Relaxed structures from a DFT study of these cases:
- the reaction Mo(CO)6 → Mo(CO)5* + CO on Si(100)-(2×1), with one H on each dimer atom
- Mo(CO)6 adsorbed on Si(100)-(2×1), with one H on each dimer atom

They can include metastable forms and reference structures, such as a clean host or a free molecule. Learned potentials proposed many of the starting structures, and made any amorphous part.

A slab (C6H24MoO6Si56), relaxed in r2SCAN+rVV10 with the first 32 atoms held:
93
Lattice="10.8715 0 0 0 10.8715 0 0 0 32.5" pbc="T T F"
H 0.806 0.806 6.006
H 6.239 0.804 6
H 1.912 1.912 6.006
H 7.35 1.914 6
H 3.524 3.524 6.006
H 8.957 3.522 6
H 4.63 4.63 6.006
H 10.068 4.632 6
H 0.804 6.239 6
H 6.242 6.242 6.006
H 7.348 7.348 6.006
H 1.914 7.35 6
H 3.522 8.957 6
H 8.959 8.959 6.006
H 4.632 10.068 6
H 10.066 10.066 6.006
Si 0 0 6.928
Si 5.436 0 6.928
Si 2.718 2.718 6.928
Si 8.154 2.718 6.928
Si 0 5.436 6.928
Si 5.436 5.436 6.928
Si 2.718 8.154 6.928
Si 8.154 8.154 6.928
Si 4.077 1.359 8.287
Si 9.513 1.359 8.287
Si 1.359 4.077 8.287
Si 6.795 4.077 8.287
Si 4.077 6.795 8.287
Si 9.513 6.795 8.287
Si 1.359 9.513 8.287
Si 6.795 9.513 8.287
Si 8.13 0.023 9.644
Si 5.459 2.695 9.643
Si 10.85 2.74 9.644
Si 8.176 5.414 9.644
Si 2.695 5.459 9.643
Si 0.024 8.131 9.644
Si 5.412 8.178 9.644
Si 2.742 10.848 9.644
Si 1.361 1.358 10.918
Si 4.077 4.077 10.917
Si 6.793 6.797 10.918
Si 9.513 9.513 10.917
Si 6.793 1.358 11.084
Si 9.513 4.077 11.082
Si 1.361 6.797 11.084
Si 4.077 9.513 11.086
Si 2.72 2.717 12.233
Si 5.434 5.438 12.233
Si 8.152 8.156 12.233
Si 0.002 10.87 12.233
Si 5.435 0 12.489
Si 8.153 2.718 12.481
Si 0.001 5.437 12.481
Si 2.719 8.155 12.489
Si 9.588 1.283 13.72
Si 4.004 1.437 13.73
Si 1.435 4.002 13.72
Si 6.719 4.153 13.72
Si 4.15 6.717 13.73
Si 9.437 6.871 13.72
Si 6.873 9.44 13.73
Si 1.281 9.586 13.73
Si 2.201 0.518 14.932
Si 0.5 2.218 14.94
Si 4.93 3.232 14.942
Si 3.225 4.923 14.942
Si 7.654 5.936 14.94
Si 5.953 7.636 14.932
Si 10.358 8.661 14.942
Si 8.667 10.365 14.942
H 2.568 0.15 16.331
H 0.128 2.591 16.337
H 5.304 2.887 16.344
H 2.851 5.268 16.344
H 8.026 5.563 16.337
H 5.586 8.004 16.331
H 10.703 8.287 16.344
H 8.322 10.739 16.343
O 5.613 0.177 16.826
O 2.553 7.985 16.8
C 3.079 8.515 17.665
C 5.074 10.511 17.679
C 2.624 0.095 19.173
O 1.823 0.908 19.184
O 6.351 7.264 19.178
C 5.535 8.062 19.167
Mo 4.074 9.508 19.158
C 3.037 8.465 20.599
C 5.121 10.543 20.593
O 5.714 0.25 21.378
O 2.461 7.883 21.393

A slab (C6H24MoO6Si56), relaxed in r2SCAN+rVV10 with the first 32 atoms held:
93
Lattice="10.8715 0 0 0 10.8715 0 0 0 32.5" pbc="T T F"
H 0.806 0.806 6.006
H 6.239 0.804 6
H 1.912 1.912 6.006
H 7.35 1.914 6
H 3.524 3.524 6.006
H 8.957 3.522 6
H 4.63 4.63 6.006
H 10.068 4.632 6
H 0.804 6.239 6
H 6.242 6.242 6.006
H 7.348 7.348 6.006
H 1.914 7.35 6
H 3.522 8.957 6
H 8.959 8.959 6.006
H 4.632 10.068 6
H 10.066 10.066 6.006
Si 0 0 6.928
Si 5.436 0 6.928
Si 2.718 2.718 6.928
Si 8.154 2.718 6.928
Si 0 5.436 6.928
Si 5.436 5.436 6.928
Si 2.718 8.154 6.928
Si 8.154 8.154 6.928
Si 4.077 1.359 8.287
Si 9.513 1.359 8.287
Si 1.359 4.077 8.287
Si 6.795 4.077 8.287
Si 4.077 6.795 8.287
Si 9.513 6.795 8.287
Si 1.359 9.513 8.287
Si 6.795 9.513 8.287
Si 8.131 0.023 9.644
Si 5.458 2.695 9.644
Si 10.849 2.741 9.643
Si 8.177 5.413 9.643
Si 2.695 5.46 9.644
Si 0.025 8.13 9.644
Si 5.412 8.177 9.644
Si 2.741 10.848 9.644
Si 1.359 1.359 10.917
Si 4.076 4.079 10.918
Si 6.794 6.795 10.917
Si 9.514 9.512 10.917
Si 6.794 1.358 11.083
Si 9.514 4.078 11.083
Si 1.362 6.798 11.086
Si 4.075 9.511 11.085
Si 0.002 -0.001 12.234
Si 2.717 2.719 12.232
Si 5.435 5.437 12.234
Si 8.155 8.152 12.231
Si 8.153 2.718 12.48
Si 0.003 5.438 12.483
Si 2.719 8.155 12.494
Si 5.434 10.87 12.484
Si 9.587 1.284 13.72
Si 3.999 1.435 13.722
Si 1.433 4.002 13.724
Si 6.72 4.152 13.72
Si 4.159 6.72 13.733
Si 9.438 6.868 13.724
Si 6.871 9.435 13.722
Si 1.285 9.594 13.733
Si 2.205 0.522 14.944
Si 0.501 2.215 14.94
Si 4.935 3.219 14.941
Si 3.233 4.918 14.933
Si 7.651 5.937 14.94
Si 5.958 7.64 14.944
Si 10.353 8.669 14.933
Si 8.654 10.371 14.941
H 2.576 0.183 16.348
H 0.125 2.574 16.338
H 5.308 2.845 16.338
H 2.856 5.28 16.332
H 8.012 5.561 16.338
H 5.619 8.012 16.348
H 10.715 8.292 16.331
H 8.281 10.744 16.338
O 2.881 8.319 16.51
O 10.702 5.263 17.27
C 2.441 7.887 17.473
C 0.463 5.904 17.971
O 3.933 4.861 19.171
C 3.107 5.649 19.172
Mo 1.639 7.087 19.173
C 0.197 8.555 19.175
O 10.28 9.381 19.172
C 2.853 8.295 20.308
C 0.824 6.255 20.873
O 3.538 8.97 20.921
O 0.38 5.791 21.816

A slab (C6H24MoO6Si56), relaxed in r2SCAN+rVV10 with the first 32 atoms held:
93
Lattice="10.8715 0 0 0 10.8715 0 0 0 32.5" pbc="T T F"
H 0.806 0.806 6.006
H 6.239 0.804 6
H 1.912 1.912 6.006
H 7.35 1.914 6
H 3.524 3.524 6.006
H 8.957 3.522 6
H 4.63 4.63 6.006
H 10.068 4.632 6
H 0.804 6.239 6
H 6.242 6.242 6.006
H 7.348 7.348 6.006
H 1.914 7.35 6
H 3.522 8.957 6
H 8.959 8.959 6.006
H 4.632 10.068 6
H 10.066 10.066 6.006
Si 0 0 6.928
Si 5.436 0 6.928
Si 2.718 2.718 6.928
Si 8.154 2.718 6.928
Si 0 5.436 6.928
Si 5.436 5.436 6.928
Si 2.718 8.154 6.928
Si 8.154 8.154 6.928
Si 4.077 1.359 8.287
Si 9.513 1.359 8.287
Si 1.359 4.077 8.287
Si 6.795 4.077 8.287
Si 4.077 6.795 8.287
Si 9.513 6.795 8.287
Si 1.359 9.513 8.287
Si 6.795 9.513 8.287
Si 8.131 0.025 9.644
Si 5.46 2.696 9.644
Si 10.847 2.741 9.644
Si 8.176 5.412 9.644
Si 2.696 5.459 9.644
Si 0.024 8.131 9.643
Si 5.413 8.176 9.644
Si 2.741 10.848 9.643
Si 1.357 1.357 10.915
Si 4.079 4.079 10.918
Si 6.793 6.793 10.918
Si 9.515 9.515 10.915
Si 6.799 1.364 11.086
Si 9.508 4.073 11.086
Si 1.358 6.794 11.083
Si 4.078 9.513 11.083
Si 0 0.001 12.235
Si 2.717 2.717 12.225
Si 5.435 5.436 12.241
Si 8.155 8.155 12.226
Si 5.44 0.004 12.48
Si 8.154 2.718 12.5
Si 10.868 5.432 12.48
Si 2.718 8.154 12.482
Si 9.594 1.278 13.737
Si 4 1.436 13.717
Si 1.433 3.997 13.716
Si 6.715 4.157 13.742
Si 4.149 6.722 13.729
Si 9.436 6.872 13.717
Si 6.875 9.439 13.716
Si 1.285 9.587 13.722
Si 2.22 0.502 14.94
Si 0.521 2.205 14.944
Si 4.907 3.232 14.94
Si 3.208 4.935 14.941
Si 7.64 5.966 14.94
Si 5.936 7.664 14.942
Si 10.37 8.652 14.94
Si 8.667 10.351 14.944
H 2.603 0.127 16.334
H 0.174 2.586 16.345
H 5.253 2.843 16.34
H 2.81 5.303 16.331
H 8.028 5.621 16.341
H 5.568 8.06 16.332
H 10.745 8.269 16.334
H 8.286 10.698 16.345
O 8.208 2.669 16.417
C 7.892 2.987 17.469
O 5.247 5.611 17.978
C 5.98 4.886 18.468
O 5.042 1.316 19.245
C 5.85 2.12 19.293
Mo 7.302 3.575 19.331
C 8.745 5.041 19.299
O 9.541 5.857 19.256
C 8.635 2.251 20.172
O 9.376 1.513 20.627
C 6.685 4.18 21.203
O 6.338 4.517 22.235

A slab (C6H24MoO6Si56), relaxed in r2SCAN+rVV10 with the first 32 atoms held:
93
Lattice="10.8715 0 0 0 10.8715 0 0 0 32.5" pbc="T T F"
H 0.806 0.806 6.006
H 6.239 0.804 6
H 1.912 1.912 6.006
H 7.35 1.914 6
H 3.524 3.524 6.006
H 8.957 3.522 6
H 4.63 4.63 6.006
H 10.068 4.632 6
H 0.804 6.239 6
H 6.242 6.242 6.006
H 7.348 7.348 6.006
H 1.914 7.35 6
H 3.522 8.957 6
H 8.959 8.959 6.006
H 4.632 10.068 6
H 10.066 10.066 6.006
Si 0 0 6.928
Si 5.436 0 6.928
Si 2.718 2.718 6.928
Si 8.154 2.718 6.928
Si 0 5.436 6.928
Si 5.436 5.436 6.928
Si 2.718 8.154 6.928
Si 8.154 8.154 6.928
Si 4.077 1.359 8.287
Si 9.513 1.359 8.287
Si 1.359 4.077 8.287
Si 6.795 4.077 8.287
Si 4.077 6.795 8.287
Si 9.513 6.795 8.287
Si 1.359 9.513 8.287
Si 6.795 9.513 8.287
Si 8.131 0.023 9.643
Si 5.459 2.695 9.643
Si 10.849 2.741 9.644
Si 8.177 5.414 9.644
Si 2.695 5.46 9.644
Si 0.024 8.131 9.644
Si 5.412 8.178 9.644
Si 2.742 10.848 9.644
Si 1.36 1.358 10.918
Si 4.077 4.077 10.917
Si 6.794 6.796 10.918
Si 9.513 9.513 10.917
Si 6.794 1.358 11.083
Si 9.514 4.078 11.083
Si 1.361 6.797 11.085
Si 4.074 9.51 11.086
Si 0.001 -0.001 12.234
Si 2.72 2.717 12.232
Si 5.435 5.437 12.233
Si 8.153 8.156 12.232
Si 8.154 2.719 12.48
Si 0.002 5.438 12.484
Si 2.717 8.153 12.493
Si 5.434 10.87 12.484
Si 9.588 1.285 13.72
Si 4.004 1.435 13.726
Si 1.437 4.001 13.722
Si 6.721 4.152 13.72
Si 4.151 6.713 13.732
Si 9.437 6.873 13.722
Si 6.87 9.44 13.725
Si 1.278 9.587 13.732
Si 2.202 0.518 14.933
Si 0.501 2.218 14.941
Si 4.936 3.222 14.94
Si 3.231 4.915 14.944
Si 7.653 5.937 14.941
Si 5.954 7.638 14.932
Si 10.35 8.667 14.944
Si 8.658 10.371 14.94
H 2.576 0.153 16.331
H 0.128 2.592 16.337
H 5.312 2.866 16.339
H 2.861 5.255 16.348
H 8.027 5.565 16.338
H 5.589 8.013 16.331
H 10.69 8.297 16.348
H 8.301 10.748 16.339
O 2.544 7.98 16.545
O 5.594 0.165 17.184
C 2.99 8.432 17.496
C 4.971 10.419 17.914
O 1.528 0.632 19.171
O 6.064 6.995 19.187
C 5.267 7.812 19.179
Mo 3.817 9.27 19.167
C 2.35 10.711 19.168
C 2.637 8.083 20.359
C 4.672 10.142 20.825
O 1.976 7.416 21.007
O 5.145 10.626 21.743

A slab (C6H24MoO6Si56), relaxed in r2SCAN+rVV10 with the first 32 atoms held:
93
Lattice="10.8715 0 0 0 10.8715 0 0 0 32.5" pbc="T T F"
H 0.806 0.806 6.006
H 6.239 0.804 6
H 1.912 1.912 6.006
H 7.35 1.914 6
H 3.524 3.524 6.006
H 8.957 3.522 6
H 4.63 4.63 6.006
H 10.068 4.632 6
H 0.804 6.239 6
H 6.242 6.242 6.006
H 7.348 7.348 6.006
H 1.914 7.35 6
H 3.522 8.957 6
H 8.959 8.959 6.006
H 4.632 10.068 6
H 10.066 10.066 6.006
Si 0 0 6.928
Si 5.436 0 6.928
Si 2.718 2.718 6.928
Si 8.154 2.718 6.928
Si 0 5.436 6.928
Si 5.436 5.436 6.928
Si 2.718 8.154 6.928
Si 8.154 8.154 6.928
Si 4.077 1.359 8.287
Si 9.513 1.359 8.287
Si 1.359 4.077 8.287
Si 6.795 4.077 8.287
Si 4.077 6.795 8.287
Si 9.513 6.795 8.287
Si 1.359 9.513 8.287
Si 6.795 9.513 8.287
Si 8.131 0.023 9.644
Si 5.46 2.695 9.643
Si 10.849 2.741 9.644
Si 8.177 5.413 9.643
Si 2.695 5.461 9.644
Si 0.025 8.132 9.644
Si 5.412 8.176 9.644
Si 2.741 10.847 9.644
Si 1.358 1.357 10.918
Si 4.08 4.08 10.915
Si 6.794 6.793 10.917
Si 9.514 9.514 10.918
Si 6.795 1.359 11.083
Si 9.514 4.079 11.084
Si 1.363 6.799 11.086
Si 4.073 9.508 11.086
Si 10.87 0 12.239
Si 2.72 2.72 12.224
Si 5.435 5.437 12.237
Si 8.153 8.153 12.23
Si 8.154 2.719 12.483
Si 0.004 5.44 12.482
Si 2.718 8.152 12.5
Si 5.434 10.867 12.48
Si 9.585 1.286 13.727
Si 4.002 1.436 13.713
Si 1.44 4.002 13.715
Si 6.721 4.151 13.724
Si 4.157 6.713 13.74
Si 9.437 6.873 13.722
Si 6.869 9.434 13.72
Si 1.278 9.591 13.739
Si 2.205 0.527 14.932
Si 0.503 2.226 14.938
Si 4.935 3.213 14.94
Si 3.232 4.911 14.945
Si 7.654 5.939 14.943
Si 5.954 7.643 14.947
Si 10.345 8.67 14.946
Si 8.646 10.373 14.944
H 2.593 0.177 16.331
H 0.136 2.621 16.329
H 5.308 2.828 16.334
H 2.852 5.252 16.347
H 8.035 5.563 16.337
H 5.604 8.024 16.347
H 10.689 8.288 16.349
H 8.256 10.744 16.336
O 2.722 8.047 16.429
C 2.529 8.439 17.485
O 10.799 0.188 18.057
C 0.726 10.396 18.533
O 4.392 0.534 18.857
C 3.591 10.614 19.042
Mo 2.157 9.173 19.353
C 0.727 7.722 19.627
O 10.803 6.915 19.762
C 3.586 7.92 20.136
O 4.381 7.218 20.558
C 1.771 9.948 21.224
O 1.559 10.382 22.257

A slab (C6H24MoO6Si56), relaxed in r2SCAN+rVV10 with the first 32 atoms held:
93
Lattice="10.8715 0 0 0 10.8715 0 0 0 32.5" pbc="T T F"
H 0.806 0.806 6.006
H 6.239 0.804 6
H 1.912 1.912 6.006
H 7.35 1.914 6
H 3.524 3.524 6.006
H 8.957 3.522 6
H 4.63 4.63 6.006
H 10.068 4.632 6
H 0.804 6.239 6
H 6.242 6.242 6.006
H 7.348 7.348 6.006
H 1.914 7.35 6
H 3.522 8.957 6
H 8.959 8.959 6.006
H 4.632 10.068 6
H 10.066 10.066 6.006
Si 0 0 6.928
Si 5.436 0 6.928
Si 2.718 2.718 6.928
Si 8.154 2.718 6.928
Si 0 5.436 6.928
Si 5.436 5.436 6.928
Si 2.718 8.154 6.928
Si 8.154 8.154 6.928
Si 4.077 1.359 8.287
Si 9.513 1.359 8.287
Si 1.359 4.077 8.287
Si 6.795 4.077 8.287
Si 4.077 6.795 8.287
Si 9.513 6.795 8.287
Si 1.359 9.513 8.287
Si 6.795 9.513 8.287
Si 8.131 0.024 9.644
Si 5.459 2.696 9.644
Si 10.848 2.742 9.644
Si 8.178 5.413 9.644
Si 2.694 5.459 9.644
Si 0.023 8.13 9.644
Si 5.413 8.177 9.643
Si 2.741 10.849 9.643
Si 1.36 1.36 10.917
Si 4.076 4.077 10.918
Si 6.795 6.795 10.917
Si 9.513 9.512 10.917
Si 6.796 1.361 11.084
Si 9.515 4.079 11.086
Si 1.355 6.791 11.086
Si 4.076 9.512 11.083
Si 0.001 0 12.23
Si 2.718 2.718 12.234
Si 5.434 5.438 12.232
Si 8.154 8.154 12.233
Si 5.436 0.001 12.48
Si 8.156 2.721 12.485
Si 10.87 5.434 12.496
Si 2.715 8.15 12.481
Si 9.591 1.283 13.724
Si 4.003 1.433 13.721
Si 1.435 3.993 13.734
Si 6.718 4.156 13.724
Si 4.15 6.721 13.723
Si 9.429 6.871 13.733
Si 6.869 9.439 13.72
Si 1.285 9.588 13.719
Si 2.219 0.497 14.94
Si 0.516 2.193 14.946
Si 4.935 3.219 14.942
Si 3.235 4.921 14.936
Si 7.628 5.954 14.945
Si 5.933 7.656 14.941
Si 10.357 8.673 14.931
Si 8.655 10.371 14.941
H 2.595 0.124 16.335
H 5.309 2.848 16.339
H 2.875 5.297 16.336
H 7.971 5.583 16.35
H 5.564 8.035 16.336
H 10.74 8.313 16.329
H 8.282 10.744 16.338
H 0.145 2.536 16.35
O 10.732 5.305 16.395
C 0.211 5.702 17.408
O 2.876 8.323 17.611
C 2.163 7.647 18.192
O 9.472 8.673 19.131
Mo 0.863 6.415 19.206
C 10.286 7.874 19.156
O 3.068 4.101 19.285
C 2.287 4.932 19.259
C 10.414 5.173 20.169
O 9.67 4.482 20.691
C 1.539 7.14 21.012
O 1.912 7.538 22.013

A slab (C5H24MoO5Si56), relaxed in r2SCAN+rVV10 with the first 32 atoms held:
91
Lattice="10.8715 0 0 0 10.8715 0 0 0 32.5" pbc="T T F"
H 0.806 0.806 6.005
H 6.239 0.804 6
H 1.912 1.912 6.005
H 7.35 1.914 6
H 3.524 3.524 6.005
H 8.957 3.522 6
H 4.63 4.63 6.005
H 10.068 4.632 6
H 0.804 6.239 6
H 6.242 6.242 6.005
H 7.348 7.348 6.005
H 1.914 7.35 6
H 3.522 8.957 6
H 8.959 8.959 6.005
H 4.632 10.068 6
H 10.066 10.066 6.005
Si 0 0 6.928
Si 5.436 0 6.928
Si 2.718 2.718 6.928
Si 8.154 2.718 6.928
Si 0 5.436 6.928
Si 5.436 5.436 6.928
Si 2.718 8.154 6.928
Si 8.154 8.154 6.928
Si 4.077 1.359 8.287
Si 9.513 1.359 8.287
Si 1.359 4.077 8.287
Si 6.795 4.077 8.287
Si 4.077 6.795 8.287
Si 9.513 6.795 8.287
Si 1.359 9.513 8.287
Si 6.795 9.513 8.287
Si 8.13 0.024 9.642
Si 5.459 2.695 9.642
Si 10.848 2.742 9.645
Si 8.177 5.412 9.643
Si 2.694 5.46 9.643
Si 0.025 8.13 9.642
Si 5.412 8.177 9.645
Si 2.741 10.848 9.643
Si 1.361 1.359 10.918
Si 4.076 4.078 10.914
Si 6.794 6.791 10.917
Si 9.514 9.512 10.913
Si 6.795 1.359 11.082
Si 9.514 4.08 11.087
Si 1.358 6.796 11.086
Si 4.073 9.512 11.087
Si 2.72 2.72 12.231
Si 5.433 5.434 12.232
Si 8.159 8.15 12.226
Si 0.001 10.867 12.23
Si 5.436 0.002 12.482
Si 8.152 2.719 12.484
Si 0.001 5.44 12.491
Si 2.713 8.153 12.492
Si 9.595 1.283 13.716
Si 4.002 1.436 13.723
Si 1.439 4.001 13.726
Si 6.717 4.153 13.724
Si 4.154 6.716 13.727
Si 9.43 6.875 13.732
Si 6.874 9.429 13.708
Si 1.277 9.595 13.735
Si 2.218 0.51 14.948
Si 0.511 2.21 14.944
Si 4.932 3.222 14.947
Si 7.643 5.938 14.947
Si 5.945 7.646 14.942
Si 8.644 10.38 14.945
Si 3.228 4.926 14.95
Si 10.362 8.66 14.963
H 7.767 0.329 15.998
H 2.615 0.133 16.33
H 0.128 2.597 16.334
H 5.312 2.84 16.34
H 2.849 5.305 16.343
H 8.022 5.547 16.33
H 5.56 8.034 16.331
H 10.744 8.275 16.351
C 8.21 2.045 17.736
O 8.246 3.187 17.751
O 4.973 10.8 17.824
C 6.114 10.831 17.781
Mo 8.167 10.865 17.767
C 8.18 8.825 17.895
C 10.208 10.845 17.878
O 8.205 7.69 18.039
O 0.471 10.814 18.017
C 8.114 0.074 19.763
O 8.061 0.141 20.905
